Relaxed crystal structures

Ti2Te (P4/nmm), relaxed in r2SCAN+D4:
{"group": "P4/nmm", "origin": 2, "cell": {"a": 3.565, "c": 10.228}, "sites": [["Ti", "2c", 0.25, 0.25, 0.056], ["Ti", "2c", 0.25, 0.25, 0.7863], ["Te", "2c", 0.25, 0.25, 0.3394]]}

TiNbTe4 (P2/m), relaxed in r2SCAN+D4:
{"group": "P2/m", "cell": {"a": 6.482, "b": 3.741, "c": 6.837, "beta": 90.09}, "sites": [["Ti", "1a", 0, 0, 0], ["Nb", "1e", 0.5, 0.5, 0], ["Te", "2m", 0.3296, 0, 0.259], ["Te", "2n", 0.8373, 0.5, 0.2547]]}

Ti2NTe2 (I4/mmm), relaxed in r2SCAN+D4:
{"group": "I4/mmm", "cell": {"a": 4.046, "c": 13.646}, "sites": [["Ti", "4c", 0, 0.5, 0], ["N", "2a", 0, 0, 0], ["Te", "4e", 0, 0, 0.354]]}

Ti2NbTe6 (P-31m), relaxed in r2SCAN+D4:
{"group": "P-31m", "cell": {"a": 6.51, "c": 6.776}, "sites": [["Nb", "1a", 0, 0, 0], ["Ti", "2c", "1/3", "2/3", 0], ["Te", "6k", 0.3374, 0, 0.2561]]}

LiTi2Te4 (P-3m1), relaxed in r2SCAN+rVV10:
{"group": "P-3m1", "cell": {"a": 3.873, "c": 13.552}, "sites": [["Li", "1a", 0, 0, 0], ["Ti", "2c", 0, 0, 0.2608], ["Te", "2d", "1/3", "2/3", 0.865], ["Te", "2d", "1/3", "2/3", 0.3813]]}

TiNbTe4 (P2/c), relaxed in r2SCAN+D4:
{"group": "P2/c", "cell": {"a": 6.852, "b": 7.503, "c": 6.497, "beta": 89.79}, "sites": [["Nb", "2e", 0, 0.1101, 0.25], ["Ti", "2e", 0, 0.6219, 0.25], ["Te", "4g", 0.2614, 0.128, 0.583], ["Te", "4g", 0.251, 0.6209, 0.5816]]}

Ti2NbTe6 (P-31m), relaxed in rev-vdW-DF2:
{"group": "P-31m", "cell": {"a": 6.458, "c": 6.586}, "sites": [["Nb", "1a", 0, 0, 0], ["Ti", "2c", "1/3", "2/3", 0], ["Te", "6k", 0.3372, 0, 0.267]]}
